Relaxed structures: BiBrTe on HfNBr

In the stack, the two sheets are strained by up to about 3% to share a cell.

The stack (Bi3Br11Hf8N8Te3), relaxed in r2SCAN+rVV10:
33
Lattice="7.3105 0 0 -3.6553 6.3311 0 0 0 27.7924" pbc="T T F"
Br 1.828 1.055 7.033
Br 5.483 1.055 7.033
Br 0 4.221 7.033
Br 3.655 4.221 7.033
Hf 0 0 8.988
Hf 3.655 0 8.988
Hf -1.827 3.165 8.988
Hf 1.827 3.166 8.988
N 0.001 2.11 9.405
N 3.655 2.111 9.405
N -1.828 5.276 9.405
N 1.827 5.276 9.405
N 0 0 11.12
N 3.655 0 11.121
N -1.826 3.165 11.121
N 1.827 3.166 11.121
Hf 0 2.11 11.536
Hf 3.655 2.11 11.535
Hf -1.828 5.276 11.535
Hf 1.827 5.276 11.536
Br 1.822 1.06 13.494
Br 5.48 1.05 13.499
Br 0.002 4.222 13.506
Br 3.663 4.219 13.486
Te 2.752 0.165 17.18
Te -0.906 2.284 17.177
Te 2.739 4.392 17.186
Bi 0.31 0.171 18.965
Bi 3.965 2.28 18.965
Bi 0.309 4.391 18.965
Br 5.185 0.172 20.823
Br 1.53 2.278 20.823
Br -2.13 4.391 20.824
